Relaxed structures from a DFT study of vanadium on Se's site in free-standing monolayer 2H-WSe2

They can include metastable forms and reference structures, such as a clean host or a free molecule. Learned potentials proposed many of the starting structures, and made any amorphous part.

A slab (Se71VW36, charge +1, net moment 2 μB), relaxed in HSE06:
108
Lattice="19.7233 0 0 -9.8616 17.0809 0 0 0 19" pbc="T T F"
Se 0.017 1.889 7.623
Se 3.313 1.892 7.749
Se 1.653 4.791 7.724
Se 8.185 16.102 7.727
Se 6.572 1.913 7.836
Se 9.866 1.906 7.846
Se 13.16 1.908 7.834
Se 16.465 1.92 7.786
Se -1.649 4.708 7.787
Se 4.944 4.748 7.817
Se 8.227 4.746 7.846
Se 14.797 4.742 7.837
Se -3.291 7.577 7.835
Se -0.008 7.607 7.805
Se 3.296 7.598 7.818
Se 6.583 7.592 7.838
Se -4.936 10.431 7.848
Se -1.653 10.441 7.833
Se 1.641 10.444 7.823
Se 4.934 10.437 7.831
Se 8.223 10.432 7.839
Se 11.508 10.431 7.847
Se -6.59 13.281 7.838
Se -3.295 13.283 7.837
Se -0.008 13.289 7.832
Se 3.28 13.284 7.822
Se 6.573 13.274 7.817
Se 9.866 13.273 7.819
Se -8.205 16.115 7.754
Se -4.922 16.126 7.813
Se -1.646 16.139 7.836
Se 1.636 16.138 7.831
Se 4.913 16.13 7.804
Se 11.512 4.745 7.851
Se 9.869 7.588 7.851
Se 13.152 7.586 7.852
W 19.687 0.043 9.323
W 1.596 2.857 9.318
W 3.269 0.011 9.434
W 16.461 0.004 9.427
W -1.512 2.767 9.4
W 0.008 5.67 9.427
W 6.56 0.008 9.49
W 9.86 0.004 9.501
W 13.155 0.004 9.485
W 8.214 2.85 9.507
W 11.519 2.846 9.508
W 14.83 2.842 9.486
W 4.897 2.858 9.472
W -3.265 5.663 9.487
W 3.278 5.678 9.459
W 6.572 5.693 9.499
W 9.867 5.692 9.514
W 13.161 5.686 9.512
W -4.923 8.529 9.509
W -1.644 8.532 9.486
W 1.643 8.536 9.475
W 4.93 8.538 9.493
W 8.221 8.539 9.507
W 11.509 8.537 9.515
W -3.292 11.387 9.502
W -0.003 11.386 9.49
W 3.286 11.388 9.488
W 6.576 11.389 9.493
W 9.861 11.39 9.5
W 13.144 11.39 9.509
W -4.945 14.242 9.491
W -1.652 14.238 9.496
W 1.643 14.237 9.49
W 4.933 14.237 9.474
W 8.226 14.25 9.46
W 11.478 14.26 9.476
Se 3.18 1.891 11.116
Se 6.54 1.907 11.148
Se 16.553 1.877 11.097
Se -1.567 4.65 11.097
Se 1.596 4.681 11.084
Se 4.908 4.746 11.142
Se 0.004 7.558 11.12
Se 3.274 7.571 11.136
Se 1.642 10.43 11.146
Se 3.293 13.29 11.145
Se 6.585 13.307 11.136
Se 9.848 13.305 11.144
Se 4.961 16.145 11.119
Se -8.268 16.234 11.119
Se -4.962 16.15 11.133
Se 8.247 16.203 11.085
Se 9.864 1.898 11.166
Se 13.185 1.893 11.154
Se 8.212 4.745 11.17
Se 11.516 4.739 11.174
Se 14.823 4.726 11.16
Se -3.265 7.562 11.156
Se 6.568 7.591 11.162
Se 9.862 7.591 11.175
Se 13.159 7.585 11.175
Se -4.93 10.436 11.168
Se -1.641 10.43 11.154
Se 4.928 10.44 11.153
Se 8.215 10.444 11.163
Se 11.502 10.443 11.171
Se -6.6 13.312 11.15
Se -3.299 13.292 11.157
Se -0.002 13.286 11.153
Se -1.656 16.139 11.156
Se 1.652 16.134 11.153
V 0.522 1.612 11.377

A slab (Se71VW36, charge +1), relaxed in HSE06:
108
Lattice="19.7233 0 0 -9.8616 17.0809 0 0 0 19" pbc="T T F"
Se 0 1.898 7.703
Se 3.314 1.883 7.866
Se 16.412 1.884 7.869
Se 4.935 4.747 7.942
Se 14.789 4.747 7.944
Se -1.644 4.772 7.869
Se 1.644 4.776 7.866
Se 0 7.624 7.926
Se 3.295 7.592 7.949
Se 6.577 13.278 7.949
Se 9.862 13.28 7.942
Se -8.192 16.116 7.867
Se -4.902 16.115 7.926
Se 4.903 16.116 7.925
Se 8.191 16.116 7.866
Se 6.579 1.904 7.95
Se 9.862 1.903 7.966
Se 13.146 1.904 7.951
Se 8.221 4.747 7.967
Se 11.504 4.747 7.968
Se -3.294 7.591 7.951
Se 6.578 7.592 7.967
Se 9.862 7.591 7.973
Se 13.147 7.591 7.968
Se -4.935 10.435 7.966
Se -1.647 10.444 7.956
Se 1.647 10.444 7.956
Se 4.935 10.436 7.965
Se 8.22 10.435 7.967
Se 11.505 10.435 7.967
Se -6.578 13.278 7.951
Se -3.284 13.279 7.956
Se 0 13.285 7.96
Se 3.284 13.279 7.956
Se -1.636 16.132 7.956
Se 1.636 16.132 7.956
W 3.284 0.002 9.541
W 16.439 0.002 9.542
W 0 0.086 9.459
W -1.565 2.801 9.464
W 1.57 2.804 9.458
W 0 5.69 9.542
W 6.571 0.002 9.607
W 9.862 0.002 9.623
W 13.153 0.002 9.607
W 4.902 2.844 9.588
W 8.212 2.847 9.626
W 11.512 2.847 9.626
W 14.822 2.844 9.59
W -3.27 5.67 9.59
W 3.271 5.671 9.588
W 6.567 5.689 9.623
W 9.862 5.693 9.634
W 13.157 5.689 9.624
W -4.928 8.534 9.626
W -1.643 8.536 9.607
W 1.644 8.536 9.606
W 4.929 8.535 9.625
W 8.218 8.54 9.633
W 11.506 8.54 9.634
W -6.578 11.392 9.626
W -3.289 11.386 9.623
W 0 11.385 9.62
W 3.29 11.386 9.623
W 6.578 11.392 9.625
W 9.862 11.396 9.623
W -4.935 14.236 9.607
W -1.645 14.235 9.62
W 1.645 14.235 9.62
W 4.935 14.236 9.606
W -8.23 14.26 9.589
W 8.23 14.259 9.588
V 0.012 1.893 11.204
Se 3.185 1.882 11.205
Se 16.538 1.882 11.206
Se -1.578 4.664 11.207
Se 1.58 4.665 11.204
Se 0.001 7.563 11.247
Se -4.955 16.146 11.247
Se 4.956 16.145 11.247
Se -8.256 16.229 11.206
Se 8.255 16.226 11.204
Se 6.541 1.899 11.268
Se 9.862 1.899 11.287
Se 13.183 1.899 11.269
Se 4.905 4.73 11.264
Se 8.21 4.742 11.29
Se 11.514 4.741 11.291
Se 14.819 4.729 11.266
Se -3.271 7.562 11.269
Se 3.272 7.562 11.267
Se 6.568 7.586 11.289
Se 9.862 7.591 11.297
Se 13.156 7.586 11.291
Se -4.932 10.438 11.287
Se -1.643 10.429 11.279
Se 1.644 10.429 11.279
Se 4.932 10.438 11.286
Se 8.22 10.447 11.29
Se 11.504 10.447 11.29
Se -6.592 13.313 11.268
Se -3.295 13.29 11.279
Se 0 13.285 11.282
Se 3.295 13.29 11.279
Se 6.592 13.313 11.267
Se 9.861 13.316 11.264
Se -1.652 16.136 11.279
Se 1.652 16.136 11.279

A slab (Se71VW36, charge +1, net moment 4 μB), relaxed in HSE06:
108
Lattice="19.7233 0 0 -9.8616 17.0809 0 0 0 19" pbc="T T F"
Se -0.009 1.903 7.539
Se 3.307 1.902 7.651
Se 6.581 1.905 7.727
Se 9.862 1.903 7.743
Se 13.145 1.904 7.73
Se 16.42 1.904 7.658
Se 1.653 4.744 7.665
Se -1.665 4.759 7.652
Se 4.932 4.753 7.736
Se 11.497 4.751 7.747
Se 14.779 4.753 7.724
Se -3.299 7.593 7.732
Se 0.001 7.599 7.721
Se 13.139 7.599 7.749
Se -4.939 10.44 7.748
Se -1.645 10.438 7.739
Se 1.652 10.434 7.747
Se -6.585 13.285 7.737
Se -3.286 13.279 7.735
Se 0.006 13.281 7.741
Se 3.295 13.28 7.747
Se 9.858 13.285 7.744
Se -8.239 16.13 7.68
Se -4.919 16.122 7.709
Se -1.636 16.131 7.732
Se 1.647 16.131 7.737
Se 4.932 16.127 7.724
Se 8.246 16.14 7.695
Se 8.216 4.752 7.751
Se 3.294 7.577 7.751
Se 6.574 7.595 7.761
Se 9.856 7.598 7.76
Se 4.938 10.435 7.762
Se 8.217 10.441 7.763
Se 11.498 10.442 7.756
Se 6.589 13.289 7.751
W -1.589 2.83 9.249
W 1.579 2.788 9.242
W 3.265 0.012 9.332
W 16.468 0.023 9.347
W 0.022 0.119 9.299
W -0.01 5.655 9.337
W 6.57 0.003 9.382
W 9.864 0.001 9.399
W 13.159 0.007 9.391
W 4.912 2.845 9.374
W 8.212 2.847 9.405
W 11.51 2.849 9.404
W 14.812 2.852 9.373
W 3.267 5.655 9.393
W 6.568 5.691 9.414
W 9.859 5.696 9.417
W 13.148 5.695 9.404
W 16.44 5.676 9.375
W -1.646 8.529 9.392
W 1.642 8.525 9.4
W 4.927 8.531 9.423
W 8.215 8.543 9.426
W 11.502 8.545 9.42
W 14.791 8.538 9.407
W -6.58 11.397 9.411
W -3.288 11.386 9.403
W 0.001 11.381 9.403
W 3.29 11.385 9.414
W 6.579 11.397 9.423
W 9.861 11.397 9.42
W -4.936 14.238 9.387
W -1.644 14.234 9.397
W 1.649 14.235 9.403
W 4.942 14.242 9.402
W -8.23 14.26 9.389
W 8.238 14.266 9.399
Se 3.199 1.885 10.983
Se 6.549 1.894 11.049
Se 16.53 1.908 10.99
Se 1.56 4.633 11.017
Se -1.604 4.665 11
Se 14.804 4.736 11.048
Se -0.007 7.546 11.033
Se -8.249 16.225 11.008
Se -4.958 16.151 11.024
Se 4.966 16.159 11.036
Se 8.274 16.242 11.014
Se 9.862 1.897 11.063
Se 13.177 1.903 11.05
Se 4.913 4.723 11.058
Se 8.212 4.738 11.075
Se 11.509 4.742 11.071
Se -3.28 7.568 11.053
Se 3.268 7.555 11.065
Se 6.568 7.585 11.085
Se 9.862 7.592 11.084
Se 13.153 7.589 11.074
Se -4.931 10.441 11.068
Se -1.644 10.426 11.06
Se 1.64 10.425 11.067
Se 4.93 10.439 11.08
Se 8.219 10.448 11.086
Se 11.507 10.448 11.08
Se -6.584 13.314 11.057
Se -3.293 13.292 11.057
Se 0 13.285 11.061
Se 3.295 13.294 11.067
Se 6.592 13.318 11.069
Se 9.867 13.314 11.068
Se -1.651 16.136 11.054
Se 1.654 16.138 11.058
V 0.064 2.203 11.461

A slab (Se71VW36, net moment 1 μB), relaxed in HSE06:
108
Lattice="19.7233 0 0 -9.8616 17.0809 0 0 0 19" pbc="T T F"
Se 0 1.898 7.679
Se 3.328 1.874 7.801
Se 16.398 1.875 7.8
Se -1.651 4.782 7.795
Se 1.652 4.782 7.795
Se -8.212 16.122 7.837
Se 8.215 16.123 7.837
Se 6.583 1.9 7.893
Se 9.861 1.901 7.91
Se 13.139 1.9 7.89
Se 4.936 4.749 7.89
Se 8.22 4.749 7.918
Se 11.501 4.749 7.916
Se 14.786 4.75 7.884
Se -3.298 7.592 7.898
Se 0.001 7.621 7.867
Se 3.298 7.59 7.902
Se 6.579 7.595 7.924
Se 9.861 7.596 7.931
Se 13.143 7.596 7.921
Se -4.939 10.438 7.92
Se -1.649 10.444 7.904
Se 1.65 10.443 7.905
Se 4.939 10.437 7.923
Se 8.22 10.439 7.931
Se 11.502 10.44 7.93
Se -6.583 13.282 7.91
Se -3.287 13.278 7.907
Se 0 13.282 7.907
Se 3.288 13.277 7.907
Se 6.585 13.282 7.911
Se 9.862 13.282 7.909
Se -4.912 16.114 7.876
Se -1.638 16.128 7.901
Se 1.637 16.128 7.9
Se 4.913 16.114 7.875
W 0.002 0.094 9.441
W -1.595 2.825 9.377
W 1.597 2.825 9.376
W 3.28 0.001 9.495
W 13.153 0 9.548
W 16.444 0.002 9.493
W 4.909 2.843 9.528
W 14.813 2.844 9.523
W -3.268 5.667 9.53
W -0.001 5.683 9.477
W 3.266 5.665 9.534
W 6.571 -0.001 9.551
W 9.862 0 9.566
W 8.213 2.845 9.571
W 11.51 2.845 9.569
W 6.567 5.689 9.574
W 9.861 5.693 9.585
W 13.156 5.69 9.57
W -4.928 8.535 9.577
W -1.643 8.534 9.55
W 1.643 8.533 9.552
W 4.927 8.534 9.581
W 8.217 8.541 9.593
W 11.506 8.542 9.591
W -6.577 11.395 9.584
W -3.288 11.385 9.573
W 0 11.383 9.567
W 3.289 11.385 9.575
W 6.578 11.395 9.586
W 9.861 11.397 9.588
W -4.933 14.236 9.56
W -1.645 14.233 9.566
W 1.645 14.233 9.566
W 4.934 14.237 9.559
W -8.23 14.261 9.553
W 8.232 14.263 9.553
Se 3.186 1.892 11.136
Se 16.535 1.893 11.132
Se -1.57 4.649 11.149
Se 6.541 1.897 11.21
Se 9.863 1.895 11.229
Se 13.183 1.898 11.207
Se 1.564 4.645 11.153
Se 4.901 4.723 11.208
Se 8.209 4.737 11.238
Se 11.516 4.737 11.236
Se 14.821 4.724 11.203
Se -3.268 7.555 11.212
Se -0.001 7.553 11.186
Se 3.266 7.555 11.215
Se 6.564 7.582 11.245
Se 13.159 7.582 11.241
Se -4.928 10.436 11.239
Se -1.641 10.424 11.225
Se 1.641 10.424 11.226
Se 4.928 10.437 11.241
Se 11.506 10.447 11.25
Se -6.588 13.316 11.226
Se -3.292 13.29 11.228
Se 0.001 13.283 11.227
Se 3.293 13.291 11.229
Se 6.589 13.318 11.227
Se 9.862 13.32 11.228
Se -4.956 16.15 11.195
Se -1.651 16.135 11.223
Se 1.653 16.136 11.222
Se -8.258 16.234 11.168
Se 4.957 16.151 11.193
Se 8.26 16.238 11.168
V 0.006 2.093 11.321
Se 9.862 7.588 11.252
Se 8.217 10.448 11.251

A slab (Se71VW36, net moment 3 μB), relaxed in HSE06:
108
Lattice="19.7233 0 0 -9.8616 17.0809 0 0 0 19" pbc="T T F"
Se 0.004 1.906 7.63
Se 3.344 1.871 7.7
Se 16.42 1.896 7.733
Se -1.657 4.736 7.745
Se 1.647 4.788 7.705
Se 8.219 16.127 7.747
Se 6.591 1.898 7.792
Se 9.867 1.897 7.811
Se 13.147 1.899 7.8
Se 8.223 4.748 7.815
Se 11.504 4.746 7.818
Se 14.786 4.746 7.8
Se 4.939 4.751 7.789
Se -3.294 7.585 7.807
Se -0.005 7.6 7.788
Se 3.295 7.588 7.808
Se 6.579 7.596 7.821
Se 9.862 7.595 7.828
Se 13.146 7.593 7.824
Se -4.937 10.434 7.823
Se -1.647 10.435 7.813
Se 1.647 10.434 7.812
Se 4.936 10.436 7.824
Se 8.22 10.44 7.828
Se 11.502 10.439 7.828
Se -6.584 13.282 7.809
Se -3.286 13.274 7.81
Se 0.001 13.277 7.812
Se 3.288 13.275 7.812
Se 6.583 13.283 7.814
Se 9.86 13.285 7.812
Se -8.231 16.131 7.756
Se -4.915 16.112 7.779
Se -1.636 16.124 7.803
Se 1.641 16.125 7.805
Se 4.919 16.119 7.786
W 1.646 2.835 9.28
W 3.281 0.005 9.4
W 16.449 0.008 9.413
W -0.032 0.098 9.363
W -1.601 2.78 9.35
W 4.922 2.844 9.429
W 14.812 2.841 9.446
W -0.003 5.665 9.405
W 3.272 5.664 9.441
W 16.444 5.671 9.449
W 13.153 -0.001 9.458
W 8.219 2.844 9.469
W 11.512 2.844 9.473
W 6.572 5.69 9.472
W 9.863 5.692 9.483
W 13.152 5.688 9.477
W -4.927 8.532 9.482
W -1.645 8.528 9.464
W 1.641 8.526 9.463
W 4.929 8.533 9.481
W 8.218 8.541 9.489
W 11.506 8.541 9.49
W -6.578 11.394 9.484
W -3.288 11.382 9.478
W 0 11.378 9.474
W 3.287 11.382 9.479
W 6.578 11.393 9.486
W 9.86 11.396 9.486
W -4.934 14.233 9.461
W -1.644 14.23 9.47
W 1.646 14.23 9.471
W 4.934 14.235 9.465
W -8.23 14.256 9.456
W 8.229 14.263 9.461
W -3.288 17.078 9.452
W 0.002 17.077 9.469
Se 3.213 1.89 11.047
Se 6.552 1.896 11.11
Se 9.864 1.893 11.131
Se 13.175 1.894 11.12
Se 16.516 1.884 11.074
Se -1.597 4.645 11.063
Se 1.58 4.645 11.067
Se 4.913 4.725 11.109
Se 8.212 4.737 11.136
Se 11.511 4.737 11.14
Se 14.811 4.727 11.12
Se -0.003 7.546 11.101
Se -3.274 7.559 11.127
Se 3.273 7.554 11.121
Se 6.569 7.582 11.143
Se 9.862 7.589 11.149
Se 13.155 7.583 11.144
Se -4.93 10.436 11.141
Se -1.642 10.423 11.133
Se 1.641 10.421 11.133
Se 4.929 10.435 11.142
Se 8.218 10.445 11.149
Se 11.505 10.446 11.148
Se -6.587 13.313 11.129
Se -3.293 13.288 11.131
Se 0 13.281 11.132
Se 3.293 13.287 11.133
Se 6.587 13.313 11.13
Se 9.862 13.315 11.131
Se -4.954 16.146 11.096
Se -1.651 16.133 11.125
Se 1.651 16.132 11.127
Se 4.955 16.147 11.103
Se -8.265 16.231 11.066
Se 8.247 16.23 11.088
V 0.25 2.04 11.37

A slab (Se71VW36, net moment 5 μB), relaxed in HSE06:
108
Lattice="19.7233 0 0 -9.8616 17.0809 0 0 0 19" pbc="T T F"
Se 0.001 1.897 7.57
Se 16.424 1.9 7.65
Se 3.301 1.9 7.652
Se 6.576 1.903 7.72
Se 9.861 1.902 7.732
Se 13.147 1.903 7.717
Se 4.936 4.747 7.716
Se 8.22 4.746 7.736
Se 11.503 4.746 7.735
Se 14.787 4.748 7.714
Se -1.652 4.754 7.65
Se 1.653 4.755 7.651
Se -3.293 7.59 7.718
Se 0 7.601 7.701
Se 3.293 7.59 7.719
Se 6.577 7.592 7.736
Se 9.862 7.591 7.741
Se 13.146 7.592 7.735
Se -4.934 10.436 7.733
Se -1.646 10.44 7.722
Se 1.646 10.44 7.722
Se 4.934 10.436 7.732
Se 8.219 10.436 7.736
Se 11.505 10.436 7.736
Se -6.578 13.281 7.72
Se -3.287 13.282 7.723
Se 0 13.285 7.725
Se 3.287 13.282 7.722
Se 6.579 13.28 7.718
Se 9.862 13.279 7.716
Se -8.214 16.119 7.652
Se -4.923 16.127 7.703
Se -1.642 16.133 7.723
Se 1.64 16.133 7.721
Se 4.922 16.126 7.7
Se 8.215 16.118 7.65
W 3.267 0.012 9.328
W 16.456 0.011 9.325
W 0 0.05 9.26
W -1.599 2.821 9.259
W 1.6 2.822 9.26
W 0 5.67 9.326
W 6.568 0.003 9.376
W 9.861 0 9.388
W 13.155 0.002 9.373
W 4.91 2.845 9.365
W 8.212 2.846 9.393
W 11.511 2.846 9.391
W 14.813 2.845 9.361
W -3.275 5.676 9.362
W 3.276 5.676 9.363
W 6.57 5.691 9.392
W 9.862 5.692 9.401
W 13.153 5.691 9.391
W -4.927 8.535 9.392
W -1.643 8.534 9.374
W 1.643 8.534 9.374
W 4.927 8.536 9.392
W 8.217 8.541 9.401
W 11.506 8.541 9.401
W -6.577 11.392 9.393
W -3.287 11.387 9.388
W 0 11.385 9.384
W 3.288 11.387 9.387
W 6.577 11.392 9.392
W 9.862 11.392 9.392
W -4.936 14.237 9.376
W -1.646 14.235 9.385
W 1.646 14.235 9.384
W 4.936 14.238 9.374
W -8.227 14.252 9.364
W 8.227 14.252 9.363
Se 3.194 1.894 10.987
Se 6.547 1.897 11.039
Se 13.178 1.897 11.036
Se 16.529 1.893 10.984
Se -1.593 4.666 10.985
Se 1.593 4.668 10.986
Se 4.91 4.733 11.036
Se 14.814 4.732 11.034
Se -3.272 7.567 11.037
Se 0 7.557 11.015
Se 3.272 7.568 11.038
Se -1.642 10.428 11.043
Se 1.642 10.429 11.043
Se -6.588 13.309 11.039
Se -3.294 13.291 11.044
Se 0.001 13.285 11.044
Se 3.295 13.291 11.043
Se 6.588 13.31 11.037
Se 9.861 13.309 11.036
Se -4.961 16.149 11.017
Se -1.652 16.135 11.044
Se 1.653 16.135 11.042
Se 4.961 16.149 11.014
Se -8.261 16.214 10.987
Se 8.259 16.213 10.985
Se 9.862 1.896 11.051
Se 8.211 4.74 11.057
Se 11.513 4.74 11.056
Se 6.567 7.587 11.057
Se 9.862 7.591 11.062
Se 13.156 7.587 11.056
Se -4.929 10.438 11.051
Se 4.929 10.439 11.051
Se 8.218 10.446 11.057
Se 11.505 10.446 11.057
V 0.001 1.899 11.43

A slab (Se71VW36, charge +2, net moment 1 μB), relaxed in HSE06:
108
Lattice="19.7233 0 0 -9.8616 17.0809 0 0 0 19" pbc="T T F"
Se 0.018 1.889 7.622
Se 3.313 1.889 7.741
Se 1.652 4.794 7.72
Se 8.185 16.101 7.725
Se 6.573 1.914 7.828
Se 9.868 1.904 7.841
Se 13.159 1.906 7.829
Se 16.464 1.92 7.784
Se -1.649 4.707 7.787
Se 4.945 4.748 7.809
Se 8.225 4.746 7.838
Se 11.513 4.748 7.846
Se 14.801 4.74 7.832
Se -3.29 7.578 7.832
Se -0.006 7.606 7.801
Se 3.294 7.598 7.813
Se 6.582 7.595 7.832
Se 9.871 7.587 7.845
Se 13.15 7.584 7.848
Se -4.935 10.43 7.845
Se -1.656 10.439 7.829
Se 1.64 10.446 7.82
Se 4.935 10.436 7.826
Se 8.221 10.431 7.834
Se 11.508 10.433 7.842
Se -6.593 13.28 7.833
Se -3.296 13.285 7.832
Se -0.006 13.287 7.829
Se 3.278 13.282 7.819
Se 6.572 13.276 7.813
Se 9.867 13.273 7.815
Se -8.207 16.118 7.751
Se -4.921 16.124 7.808
Se -1.648 16.137 7.83
Se 1.637 16.14 7.826
Se 4.916 16.128 7.799
W 19.684 0.044 9.323
W 1.601 2.858 9.312
W 3.271 0.01 9.43
W 16.46 0.005 9.425
W -1.512 2.763 9.403
W 0.006 5.669 9.426
W 6.561 0.011 9.485
W 9.856 0.001 9.496
W 13.158 0.002 9.482
W 8.216 2.849 9.501
W 11.519 2.849 9.504
W 14.826 2.84 9.484
W 4.896 2.858 9.465
W -3.266 5.667 9.485
W 3.281 5.676 9.455
W 6.573 5.695 9.493
W 9.864 5.69 9.509
W 13.165 5.684 9.509
W -1.641 8.53 9.484
W 1.642 8.539 9.473
W 4.928 8.537 9.489
W 8.223 8.537 9.503
W 11.509 8.541 9.511
W 14.797 8.526 9.507
W -3.292 11.39 9.5
W -0.007 11.384 9.488
W 3.289 11.385 9.486
W 6.576 11.392 9.49
W 9.859 11.388 9.497
W 13.145 11.389 9.506
W -4.948 14.24 9.488
W -1.65 14.237 9.493
W 1.642 14.24 9.487
W 4.93 14.235 9.472
W 8.228 14.248 9.459
W 11.478 14.262 9.473
Se 3.185 1.89 11.113
Se 6.541 1.91 11.143
Se 16.551 1.877 11.099
Se -1.57 4.65 11.097
Se 1.598 4.68 11.081
Se 4.911 4.745 11.138
Se 0.006 7.557 11.12
Se 3.273 7.569 11.134
Se 1.642 10.432 11.145
Se -6.602 13.311 11.149
Se 3.291 13.289 11.144
Se 6.584 13.308 11.136
Se 9.85 13.303 11.143
Se -4.96 16.149 11.13
Se 4.962 16.143 11.119
Se -8.268 16.236 11.119
Se 8.245 16.202 11.083
Se 9.866 1.897 11.162
Se 13.182 1.891 11.153
Se 8.21 4.743 11.166
Se 11.515 4.741 11.172
Se 14.825 4.725 11.16
Se -3.265 7.564 11.156
Se 6.568 7.592 11.159
Se 9.864 7.589 11.172
Se 13.156 7.583 11.174
Se -4.929 10.435 11.166
Se -1.644 10.428 11.154
Se 4.93 10.438 11.152
Se 8.213 10.442 11.161
Se 11.502 10.445 11.17
Se -3.299 13.295 11.156
Se -0.001 13.285 11.151
Se -1.658 16.138 11.154
Se 1.651 16.137 11.151
V 0.542 1.616 11.378

A slab (Se71VW36, charge -1, net moment 2 μB), relaxed in r2SCAN+rVV10:
108
Lattice="19.7951 0 0 -9.8975 17.143 0 0 0 19" pbc="T T F"
Se -0.009 1.9 7.731
Se 3.33 1.882 7.812
Se 16.47 1.894 7.816
Se -1.659 4.807 7.803
Se 1.643 4.797 7.814
Se -8.211 16.16 7.802
Se 8.225 16.174 7.815
Se 6.603 1.906 7.896
Se 9.897 1.906 7.913
Se 13.191 1.906 7.895
Se 4.945 4.76 7.891
Se 8.245 4.76 7.915
Se 11.541 4.761 7.913
Se 14.838 4.765 7.885
Se -3.307 7.628 7.889
Se 3.302 7.621 7.898
Se 6.595 7.617 7.916
Se 9.893 7.617 7.919
Se 13.192 7.62 7.909
Se -0.001 7.651 7.868
Se -4.95 10.475 7.907
Se -1.649 10.486 7.899
Se 1.655 10.485 7.903
Se 4.95 10.475 7.915
Se 8.244 10.472 7.913
Se 11.545 10.472 7.909
Se -6.594 13.322 7.889
Se -3.289 13.327 7.898
Se 0.005 13.335 7.907
Se 3.299 13.332 7.906
Se 6.597 13.328 7.896
Se 9.896 13.325 7.885
Se -4.921 16.173 7.867
Se -1.638 16.189 7.902
Se 1.648 16.19 7.905
Se 4.938 16.184 7.883
W 0.027 0.018 9.419
W 1.604 2.828 9.415
W -1.62 2.869 9.422
W 16.513 0.01 9.502
W 4.923 2.845 9.535
W 14.865 2.854 9.533
W -3.288 5.706 9.53
W -0.014 5.72 9.492
W 3.275 5.696 9.536
W -8.248 14.3 9.529
W 8.256 14.305 9.534
W -6.599 17.13 9.491
W 9.9 -0.001 9.573
W 13.201 0.002 9.56
W 8.241 2.853 9.575
W 11.553 2.855 9.574
W 6.587 5.707 9.573
W 9.894 5.711 9.582
W 13.199 5.712 9.567
W -4.947 8.569 9.568
W -1.65 8.574 9.551
W 1.646 8.572 9.555
W 4.941 8.567 9.576
W 8.243 8.57 9.582
W 11.546 8.571 9.579
W -6.599 11.431 9.569
W -3.297 11.429 9.568
W 0.001 11.429 9.569
W 3.3 11.431 9.574
W 6.599 11.434 9.576
W 9.897 11.432 9.568
W -4.945 14.283 9.55
W -1.648 14.286 9.568
W 1.654 14.288 9.572
W 4.953 14.289 9.56
W -3.299 17.14 9.553
Se 3.192 1.882 11.154
Se 6.563 1.9 11.219
Se 9.898 1.903 11.238
Se 13.231 1.907 11.221
Se 16.6 1.914 11.16
Se -1.604 4.696 11.164
Se 1.574 4.676 11.155
Se 4.913 4.74 11.211
Se 8.236 4.755 11.241
Se 11.554 4.758 11.239
Se 14.871 4.751 11.206
Se -3.286 7.596 11.215
Se -0.004 7.594 11.197
Se 3.278 7.589 11.22
Se 6.587 7.611 11.241
Se 9.896 7.618 11.245
Se 13.203 7.615 11.236
Se -4.948 10.476 11.232
Se -1.649 10.469 11.228
Se 1.648 10.469 11.232
Se 4.948 10.477 11.239
Se 8.249 10.485 11.24
Se 11.547 10.484 11.236
Se -3.304 13.337 11.228
Se 0.001 13.334 11.234
Se 3.309 13.341 11.235
Se -6.611 13.357 11.214
Se 6.618 13.363 11.222
Se 9.901 13.361 11.207
Se -4.971 16.199 11.195
Se -1.656 16.193 11.231
Se 1.661 16.195 11.234
Se 4.984 16.211 11.201
Se -8.28 16.265 11.163
Se 8.308 16.278 11.161
V 0.052 1.928 11.269
